Relaxed surfaces of MoAlGe (F222)

Miller indices refer to the conventional cell with roughly a = 8.4 Å, b = 4.9 Å, c = 9.0 Å. A slab's termination, or an adsorbate's site, needn't be the most stable one. Unless it was free, the lattice is the bulk crystal's, which may come from another functional.

A (111) slab (6 Al, 6 Ge and 6 Mo atoms), relaxed in RPBE with the first 9 atoms held:
18
Lattice="4.913 0 0 -1.2249 4.9469 0 0 0 25.7954" pbc="T T F"
Ge 3.725 3.029 6.232
Al 2.396 0.567 6.993
Mo 1.241 2.927 7.378
Mo 4.896 0.002 8.314
Ge 3.675 2.291 8.676
Al 1.216 4.335 9.578
Ge 1.252 1.719 9.879
Al 3.697 3.732 10.844
Mo 3.681 1.104 11.171
Mo 1.227 3.109 12.113
Ge 1.204 0.475 12.474
Al 3.68 2.52 13.431
Ge 2.472 4.825 13.712
Al 1.217 1.985 14.589
Mo 0.024 4.289 15.038
Mo 3.612 1.251 15.91
Ge 2.621 3.629 16.376
Al 1.098 1.361 17.088

A (111) slab with Cl added as an adsorbate (12 Al, 1 Cl, 12 Ge and 12 Mo atoms), relaxed in RPBE with the first 18 atoms held:
37
Lattice="3.6881 4.9469 0 -6.1379 4.9469 0 0 0 25.7954" pbc="T T F"
Ge -1.188 3.029 6.232
Ge -2.413 7.975 6.232
Al -3.742 5.514 6.993
Al 1.171 5.514 6.993
Mo 1.241 2.927 7.378
Mo 0.017 7.874 7.378
Mo -1.242 4.948 8.314
Mo 3.671 4.948 8.314
Ge -1.238 2.291 8.676
Ge -2.463 7.238 8.676
Al -3.697 4.335 9.578
Al 1.216 4.335 9.578
Ge 1.252 1.719 9.879
Ge 0.027 6.665 9.879
Al -1.216 3.732 10.844
Al -2.441 8.679 10.844
Mo -1.232 1.104 11.171
Mo -2.456 6.05 11.171
Mo -3.694 3.11 12.123
Mo 1.235 3.108 12.106
Ge -4.948 5.425 12.468
Ge -0.021 5.429 12.485
Al -1.261 2.513 13.411
Al -2.46 7.477 13.445
Ge -2.434 4.835 13.688
Ge 2.452 4.83 13.716
Al 1.209 2.006 14.583
Al -0.046 6.904 14.664
Mo -4.826 4.333 15.029
Mo -0.063 4.26 15.039
Mo -1.24 1.27 15.898
Mo -2.588 6.144 15.936
Ge -2.323 3.564 16.324
Ge 2.647 3.638 16.305
Al 0.221 5.859 17.134
Al -5.068 6.327 17.099
Cl -1.387 6.46 18.514

A (111) slab with Cl added as an adsorbate (12 Al, 1 Cl, 12 Ge and 12 Mo atoms), relaxed in RPBE with the first 18 atoms held:
37
Lattice="3.6881 4.9469 0 -6.1379 4.9469 0 0 0 25.7954" pbc="T T F"
Al -5.048 6.305 6.206
Al -0.135 6.305 6.206
Ge -2.295 3.636 6.921
Ge 2.617 3.636 6.921
Mo -1.311 1.257 7.383
Mo -2.536 6.204 7.383
Mo -4.893 4.29 8.263
Mo 0.019 4.29 8.263
Al 1.208 1.986 8.703
Al -0.017 6.933 8.703
Ge -2.436 4.839 9.578
Ge 2.477 4.839 9.578
Al -1.247 2.508 9.879
Al -2.472 7.455 9.879
Ge -4.94 5.436 10.832
Ge -0.027 5.436 10.832
Mo -3.688 3.12 11.165
Mo 1.225 3.12 11.165
Mo -1.227 1.098 12.123
Mo -2.457 6.055 12.121
Al -1.219 3.744 12.432
Al -2.441 8.663 12.504
Ge 1.293 1.738 13.419
Ge -0.025 6.681 13.394
Al -3.688 4.342 13.709
Al 1.204 4.339 13.716
Ge -1.255 2.305 14.601
Ge -2.486 7.307 14.857
Mo -0.011 0.054 14.993
Mo -1.206 4.96 14.968
Mo 1.042 2.879 15.928
Mo 0.064 7.836 15.885
Al -3.602 5.467 16.299
Al 1.219 5.456 16.301
Ge -1.306 3.078 17.073
Ge -1.872 8.777 17.261
Cl -4.052 6.809 18.116

A (111) slab with OH added as an adsorbate (12 Al, 12 Ge, 1 H, 12 Mo and 1 O atoms), relaxed in RPBE with the first 18 atoms held:
38
Lattice="3.6881 4.9469 0 -6.1379 4.9469 0 0 0 25.7954" pbc="T T F"
Ge -1.188 3.029 6.232
Ge -2.413 7.975 6.232
Al -3.742 5.514 6.993
Al 1.171 5.514 6.993
Mo 1.241 2.927 7.378
Mo 0.017 7.874 7.378
Mo -1.242 4.948 8.314
Mo 3.671 4.948 8.314
Ge -1.238 2.291 8.676
Ge -2.463 7.238 8.676
Al -3.697 4.335 9.578
Al 1.216 4.335 9.578
Ge 1.252 1.719 9.879
Ge 0.027 6.665 9.879
Al -1.216 3.732 10.844
Al -2.441 8.679 10.844
Mo -1.232 1.104 11.171
Mo -2.456 6.05 11.171
Mo -3.692 3.11 12.122
Mo 1.237 3.108 12.107
Ge -4.949 5.424 12.467
Ge -0.024 5.426 12.481
Al -1.254 2.518 13.412
Al -2.456 7.479 13.447
Ge -2.44 4.837 13.698
Ge 2.451 4.832 13.718
Al 1.217 2.004 14.58
Al -0.029 6.912 14.64
Mo -4.83 4.334 15.038
Mo -0.059 4.258 15.046
Mo -1.249 1.276 15.903
Mo -2.572 6.161 15.938
Ge -2.325 3.575 16.334
Ge 2.641 3.642 16.312
Al 0.178 5.91 17.114
Al -5.065 6.344 17.093
O -1.313 6.391 17.991
H -1.387 7.284 18.365

A (111) slab with OH added as an adsorbate (12 Al, 12 Ge, 1 H, 12 Mo and 1 O atoms), relaxed in RPBE with the first 18 atoms held:
38
Lattice="3.6881 4.9469 0 -6.1379 4.9469 0 0 0 25.7954" pbc="T T F"
Ge -1.188 3.029 6.232
Ge -2.413 7.975 6.232
Al -3.742 5.514 6.993
Al 1.171 5.514 6.993
Mo 1.241 2.927 7.378
Mo 0.017 7.874 7.378
Mo -1.242 4.948 8.314
Mo 3.671 4.948 8.314
Ge -1.238 2.291 8.676
Ge -2.463 7.238 8.676
Al -3.697 4.335 9.578
Al 1.216 4.335 9.578
Ge 1.252 1.719 9.879
Ge 0.027 6.665 9.879
Al -1.216 3.732 10.844
Al -2.441 8.679 10.844
Mo -1.232 1.104 11.171
Mo -2.456 6.05 11.171
Mo -3.684 3.112 12.102
Mo 1.22 3.101 12.115
Ge -4.927 5.432 12.504
Ge -0.037 5.424 12.472
Al -1.224 2.523 13.438
Al -2.479 7.454 13.426
Ge -2.456 4.816 13.721
Ge 2.47 4.817 13.653
Al -0.009 6.977 14.577
Al 1.191 1.962 14.705
Mo 0.081 4.334 15.04
Mo -5.004 4.296 15.107
Mo -1.346 1.181 15.849
Mo -2.458 6.206 15.874
Ge -2.215 3.622 16.382
Ge 2.591 3.561 16.369
Al -0.117 6.36 17.09
Al -4.684 5.906 17.288
O -5.249 5.997 18.926
H -4.721 6.447 19.6

A (111) slab (12 Al, 12 Ge and 12 Mo atoms), relaxed in RPBE with the first 18 atoms held:
36
Lattice="3.6881 4.9469 0 -6.1379 4.9469 0 0 0 25.7954" pbc="T T F"
Ge -1.188 3.029 6.232
Ge -2.413 7.975 6.232
Al -3.742 5.514 6.993
Al 1.171 5.514 6.993
Mo 1.241 2.927 7.378
Mo 0.017 7.874 7.378
Mo -1.242 4.948 8.314
Mo 3.671 4.948 8.314
Ge -1.238 2.291 8.676
Ge -2.463 7.238 8.676
Al -3.697 4.335 9.578
Al 1.216 4.335 9.578
Ge 1.252 1.719 9.879
Ge 0.027 6.665 9.879
Al -1.216 3.732 10.844
Al -2.441 8.679 10.844
Mo -1.232 1.104 11.171
Mo -2.456 6.05 11.171
Mo -3.685 3.109 12.112
Mo 1.228 3.11 12.112
Ge -4.935 5.422 12.475
Ge -0.022 5.422 12.475
Al -1.233 2.522 13.429
Al -2.458 7.469 13.428
Ge -2.443 4.827 13.714
Ge 2.469 4.827 13.715
Al 1.217 1.988 14.589
Al -0.007 6.935 14.589
Mo -4.894 4.291 15.042
Mo 0.018 4.291 15.042
Mo -1.3 1.257 15.91
Mo -2.525 6.203 15.909
Ge -2.295 3.636 16.378
Ge 2.62 3.636 16.38
Al -5.039 6.314 17.087
Al -0.125 6.311 17.086

A (311) slab (8 Al, 8 Ge and 8 Mo atoms), relaxed in RPBE with the first 12 atoms held:
24
Lattice="5.0963 0 0 -1.5537 7.7286 0 0 0 22.3144" pbc="T T F"
Mo 0 0 9.671
Al 1.181 2.568 9.659
Al 2.362 5.161 9.684
Ge -0.186 5.527 10.239
Ge 2.548 0.407 10.287
Mo 3.729 2.967 10.263
Mo 1.181 4.139 12.04
Al 2.362 6.707 12.027
Al 0 1.571 12.052
Ge 2.548 1.938 12.608
Mo -0.186 7.106 12.632
Ge 3.729 4.546 12.656
Al 1.243 1.067 7.345
Al 3.542 6.184 7.295
Mo 2.502 3.568 7.57
Ge -0.007 4.077 7.602
Ge 3.741 1.307 7.809
Mo 1.004 6.585 8.043
Mo 3.935 0.592 14.333
Al 0.029 3.086 14.453
Al 1.105 5.704 14.463
Mo 2.568 3.47 14.789
Ge 1.409 0.893 15.023
Ge 3.59 6.029 15.009

A (311) slab (8 Al, 8 Ge and 8 Mo atoms), relaxed in RPBE with the first 12 atoms held:
24
Lattice="5.0963 0 0 -1.5537 7.7286 0 0 0 22.3144" pbc="T T F"
Al 3.542 6.184 6.045
Al 1.243 1.067 6.095
Mo 2.502 3.568 6.32
Ge -0.007 4.077 6.352
Ge 3.741 1.307 6.559
Mo 1.004 6.585 6.793
Mo 0 0 8.421
Al 1.181 2.568 8.409
Al 2.362 5.161 8.434
Ge 2.548 0.407 9.037
Mo 3.729 2.967 9.013
Ge -0.186 5.527 8.989
Al 0.011 1.601 10.868
Al 2.34 6.709 10.864
Mo 1.281 4.123 10.972
Ge 2.574 1.852 11.281
Ge 3.851 4.602 11.375
Mo -0.218 7.113 11.385
Mo 3.877 0.605 13.114
Mo 2.357 3.558 13.285
Al -0.178 3.145 13.41
Al 1.024 5.838 13.361
Ge 1.353 0.97 13.761
Ge 3.546 6.043 13.76

A (311) slab (8 Al, 8 Ge and 8 Mo atoms), relaxed in RPBE with the first 12 atoms held:
24
Lattice="5.0963 0 0 -1.5537 7.7286 0 0 0 22.3144" pbc="T T F"
Ge 1.409 0.893 6.041
Ge 3.59 6.029 6.056
Mo 2.568 3.47 6.276
Al 0.029 3.086 6.612
Al 1.105 5.704 6.602
Mo 3.935 0.592 6.732
Ge 3.729 4.546 8.409
Mo -0.186 7.106 8.433
Ge 2.548 1.938 8.457
Al 0 1.571 9.012
Mo 1.181 4.139 9.025
Al 2.362 6.707 9.037
Ge 2.593 0.386 10.861
Ge -0.137 5.483 10.896
Mo 3.68 2.913 11.083
Al 1.127 2.565 11.343
Al 2.403 5.203 11.275
Mo -1.5 7.7 11.342
Mo 1.092 6.504 13.061
Mo 2.66 3.487 13.37
Ge 3.85 1.125 13.463
Ge 0.12 4.027 13.479
Al 1.323 1.021 13.652
Al 3.625 6.166 13.736

A (311) slab with Cl added as an adsorbate (16 Al, 1 Cl, 16 Ge and 16 Mo atoms), relaxed in RPBE with the first 24 atoms held:
49
Lattice="3.5425 7.7286 0 -10.1925 0 0 0 0 22.3144" pbc="T T F"
Al -6.65 6.184 6.045
Al -1.554 6.184 6.045
Al -8.95 1.067 6.095
Al -3.854 1.067 6.095
Mo -7.691 3.568 6.32
Mo -2.594 3.568 6.32
Ge -5.103 4.077 6.352
Ge -0.007 4.077 6.352
Ge -6.451 1.307 6.559
Ge -1.355 1.307 6.559
Mo -4.092 6.585 6.793
Mo 1.004 6.585 6.793
Mo -5.096 0 8.421
Mo 0 0 8.421
Al -9.012 2.568 8.409
Al -3.915 2.568 8.409
Al -2.735 5.161 8.434
Al 2.362 5.161 8.434
Ge -7.644 0.407 9.037
Ge -2.548 0.407 9.037
Mo -6.464 2.967 9.013
Mo -1.367 2.967 9.013
Ge -5.283 5.527 8.989
Ge -0.186 5.527 8.989
Al -5.117 1.545 10.812
Al -0.006 1.554 10.807
Mo -3.904 4.131 10.797
Mo 1.207 4.129 10.781
Al -2.733 6.676 10.819
Al 2.365 6.686 10.803
Ge -2.57 1.921 11.348
Ge -7.673 1.935 11.407
Ge -1.323 4.508 11.435
Mo -5.284 7.084 11.396
Mo -0.186 7.083 11.429
Ge -6.448 4.528 11.483
Mo -6.243 0.544 13.089
Mo -1.154 0.571 13.076
Al 0.086 3.019 13.188
Al -5.055 3.054 13.18
Al -3.975 5.675 13.242
Al 1.166 5.681 13.198
Mo -2.501 3.443 13.536
Ge -8.763 0.793 13.816
Ge -3.675 0.891 13.809
Mo -7.592 3.447 13.826
Ge -1.473 5.988 13.758
Ge -6.536 6.08 13.784
Cl -7.618 3.5 16.117

A (311) slab with Cl added as an adsorbate (16 Al, 1 Cl, 16 Ge and 16 Mo atoms), relaxed in RPBE with the first 24 atoms held:
49
Lattice="3.5425 7.7286 0 -10.1925 0 0 0 0 22.3144" pbc="T T F"
Ge -8.783 0.893 6.041
Ge -3.687 0.893 6.041
Ge -6.602 6.029 6.056
Ge -1.506 6.029 6.056
Mo -7.624 3.47 6.276
Mo -2.528 3.47 6.276
Al -5.067 3.086 6.612
Al 0.029 3.086 6.612
Al -3.991 5.704 6.602
Al 1.105 5.704 6.602
Mo -6.257 0.592 6.732
Mo -1.161 0.592 6.732
Ge -6.464 4.546 8.409
Ge -1.367 4.546 8.409
Mo -5.283 7.106 8.433
Mo -0.186 7.106 8.433
Ge -7.644 1.938 8.457
Ge -2.548 1.938 8.457
Al -5.096 1.571 9.012
Al 0 1.571 9.012
Mo -3.915 4.139 9.025
Mo 1.181 4.139 9.025
Al -2.735 6.707 9.037
Al 2.362 6.707 9.037
Ge -7.605 0.39 10.845
Ge -2.503 0.367 10.851
Ge -5.234 5.481 10.892
Ge -0.151 5.473 10.898
Mo -6.499 2.918 11.072
Mo -1.427 2.91 11.088
Al -3.967 2.538 11.33
Al 1.133 2.605 11.317
Al -7.8 5.193 11.262
Al -2.708 5.196 11.281
Mo -1.513 7.688 11.339
Mo -6.581 7.694 11.423
Mo -4 6.527 13.068
Mo 1.065 6.486 13.06
Ge -1.294 1.115 13.427
Ge -6.329 1.171 13.395
Mo -2.436 3.446 13.359
Mo -7.564 3.507 13.4
Ge -4.981 3.982 13.398
Ge 0.106 4.031 13.519
Al -8.874 1.134 13.606
Al -3.794 0.997 13.667
Al -6.626 6.078 13.715
Al -1.492 6.145 13.735
Cl -5.24 7.123 15.435

A (311) slab (16 Al, 16 Ge and 16 Mo atoms), relaxed in RPBE with the first 24 atoms held:
48
Lattice="3.5425 7.7286 0 -10.1925 0 0 0 0 22.3144" pbc="T T F"
Al -6.65 6.184 6.045
Al -1.554 6.184 6.045
Al -8.95 1.067 6.095
Al -3.854 1.067 6.095
Mo -7.691 3.568 6.32
Mo -2.594 3.568 6.32
Ge -5.103 4.077 6.352
Ge -0.007 4.077 6.352
Ge -6.451 1.307 6.559
Ge -1.355 1.307 6.559
Mo -4.092 6.585 6.793
Mo 1.004 6.585 6.793
Mo -5.096 0 8.421
Mo 0 0 8.421
Al -9.012 2.568 8.409
Al -3.915 2.568 8.409
Al -2.735 5.161 8.434
Al 2.362 5.161 8.434
Ge -7.644 0.407 9.037
Ge -2.548 0.407 9.037
Mo -6.464 2.967 9.013
Mo -1.367 2.967 9.013
Ge -5.283 5.527 8.989
Ge -0.186 5.527 8.989
Al -5.09 1.6 10.868
Al 0.007 1.599 10.868
Al -2.758 6.708 10.866
Al 2.338 6.708 10.866
Mo -3.822 4.125 10.975
Mo 1.275 4.124 10.975
Ge -7.623 1.855 11.281
Ge -2.526 1.856 11.28
Ge -6.347 4.602 11.376
Ge -1.25 4.601 11.375
Mo -5.314 7.113 11.378
Mo -0.218 7.113 11.379
Mo -6.321 0.605 13.111
Mo -1.226 0.604 13.111
Mo -7.841 3.559 13.288
Mo -2.745 3.56 13.288
Al -5.279 3.137 13.408
Al -0.183 3.137 13.409
Al -4.081 5.838 13.363
Al 1.016 5.837 13.362
Ge -8.844 0.963 13.759
Ge -3.748 0.964 13.758
Ge -6.654 6.049 13.757
Ge -1.557 6.049 13.757

A (311) slab with OH added as an adsorbate (16 Al, 16 Ge, 1 H, 16 Mo and 1 O atoms), relaxed in RPBE with the first 24 atoms held:
50
Lattice="3.5425 7.7286 0 -10.1925 0 0 0 0 22.3144" pbc="T T F"
Ge -8.783 0.893 6.041
Ge -3.687 0.893 6.041
Ge -6.602 6.029 6.056
Ge -1.506 6.029 6.056
Mo -7.624 3.47 6.276
Mo -2.528 3.47 6.276
Al -5.067 3.086 6.612
Al 0.029 3.086 6.612
Al -3.991 5.704 6.602
Al 1.105 5.704 6.602
Mo -6.257 0.592 6.732
Mo -1.161 0.592 6.732
Ge -6.464 4.546 8.409
Ge -1.367 4.546 8.409
Mo -5.283 7.106 8.433
Mo -0.186 7.106 8.433
Ge -7.644 1.938 8.457
Ge -2.548 1.938 8.457
Al -5.096 1.571 9.012
Al 0 1.571 9.012
Mo -3.915 4.139 9.025
Mo 1.181 4.139 9.025
Al -2.735 6.707 9.037
Al 2.362 6.707 9.037
Ge -7.609 0.367 10.84
Ge -2.517 0.399 10.834
Ge -5.248 5.475 10.9
Ge -0.144 5.483 10.88
Mo -6.526 2.915 11.073
Mo -1.41 2.921 11.081
Al 1.124 2.541 11.331
Al -3.97 2.601 11.342
Al -7.803 5.195 11.268
Al -2.705 5.197 11.277
Mo -6.617 7.69 11.346
Mo -1.487 7.697 11.428
Mo 1.095 6.532 13.03
Mo -4.042 6.498 13.063
Ge -6.412 1.145 13.373
Ge -1.252 1.17 13.398
Mo -7.546 3.463 13.355
Mo -2.48 3.513 13.423
Ge 0.102 4.012 13.397
Ge -5.002 4.045 13.525
Al -8.903 1.005 13.674
Al -3.796 1.108 13.662
Al -6.606 6.151 13.743
Al -1.539 6.118 13.754
O -0.405 7.268 14.886
H -0.094 7.141 15.798

A (311) slab with OH added as an adsorbate (16 Al, 16 Ge, 1 H, 16 Mo and 1 O atoms), relaxed in RPBE with the first 24 atoms held:
50
Lattice="3.5425 7.7286 0 -10.1925 0 0 0 0 22.3144" pbc="T T F"
Ge -8.783 0.893 6.041
Ge -3.687 0.893 6.041
Ge -6.602 6.029 6.056
Ge -1.506 6.029 6.056
Mo -7.624 3.47 6.276
Mo -2.528 3.47 6.276
Al -5.067 3.086 6.612
Al 0.029 3.086 6.612
Al -3.991 5.704 6.602
Al 1.105 5.704 6.602
Mo -6.257 0.592 6.732
Mo -1.161 0.592 6.732
Ge -6.464 4.546 8.409
Ge -1.367 4.546 8.409
Mo -5.283 7.106 8.433
Mo -0.186 7.106 8.433
Ge -7.644 1.938 8.457
Ge -2.548 1.938 8.457
Al -5.096 1.571 9.012
Al 0 1.571 9.012
Mo -3.915 4.139 9.025
Mo 1.181 4.139 9.025
Al -2.735 6.707 9.037
Al 2.362 6.707 9.037
Ge -2.517 0.392 10.835
Ge -7.6 0.361 10.866
Ge -5.243 5.463 10.902
Ge -0.136 5.491 10.893
Mo -1.411 2.931 11.042
Mo -6.525 2.9 11.087
Al 1.119 2.537 11.316
Al -3.966 2.574 11.346
Al -7.807 5.201 11.32
Al -2.69 5.213 11.255
Mo -1.488 7.697 11.349
Mo -6.614 7.684 11.369
Mo -3.994 6.455 13.078
Mo 1.083 6.544 13.117
Ge -1.251 1.279 13.308
Mo -7.543 3.398 13.325
Mo -2.478 3.558 13.379
Ge 0.109 3.997 13.401
Ge -6.344 1.057 13.505
Ge -5.007 3.982 13.522
Al -8.872 0.981 13.629
Al -3.782 1.054 13.671
Al -6.509 6.085 13.718
Al -1.458 6.189 13.751
O 2.36 6.359 14.983
H 2.36 7.162 15.531

A (311) slab with OH added as an adsorbate (16 Al, 16 Ge, 1 H, 16 Mo and 1 O atoms), relaxed in RPBE with the first 24 atoms held:
50
Lattice="3.5425 7.7286 0 -10.1925 0 0 0 0 22.3144" pbc="T T F"
Al -6.65 6.184 6.045
Al -1.554 6.184 6.045
Al -8.95 1.067 6.095
Al -3.854 1.067 6.095
Mo -7.691 3.568 6.32
Mo -2.594 3.568 6.32
Ge -5.103 4.077 6.352
Ge -0.007 4.077 6.352
Ge -6.451 1.307 6.559
Ge -1.355 1.307 6.559
Mo -4.092 6.585 6.793
Mo 1.004 6.585 6.793
Mo -5.096 0 8.421
Mo 0 0 8.421
Al -9.012 2.568 8.409
Al -3.915 2.568 8.409
Al -2.735 5.161 8.434
Al 2.362 5.161 8.434
Ge -7.644 0.407 9.037
Ge -2.548 0.407 9.037
Mo -6.464 2.967 9.013
Mo -1.367 2.967 9.013
Ge -5.283 5.527 8.989
Ge -0.186 5.527 8.989
Al -5.118 1.538 10.809
Al -0.002 1.554 10.807
Mo -3.901 4.125 10.8
Mo 1.21 4.128 10.771
Al -2.736 6.671 10.82
Al 2.365 6.685 10.798
Ge -2.568 1.914 11.346
Ge -7.67 1.943 11.427
Ge -1.316 4.502 11.432
Mo -5.286 7.084 11.413
Mo -0.186 7.08 11.435
Ge -6.444 4.535 11.476
Mo -6.239 0.53 13.088
Mo -1.155 0.565 13.073
Al -5.054 3.05 13.173
Al 0.089 3.009 13.201
Al 1.173 5.666 13.182
Al -3.971 5.669 13.25
Mo -2.501 3.438 13.528
Ge -8.761 0.787 13.831
Ge -3.673 0.894 13.812
Ge -1.465 5.978 13.756
Ge -6.533 6.073 13.794
Mo -7.585 3.441 13.864
O -7.466 3.352 15.759
H -7.654 2.585 16.324
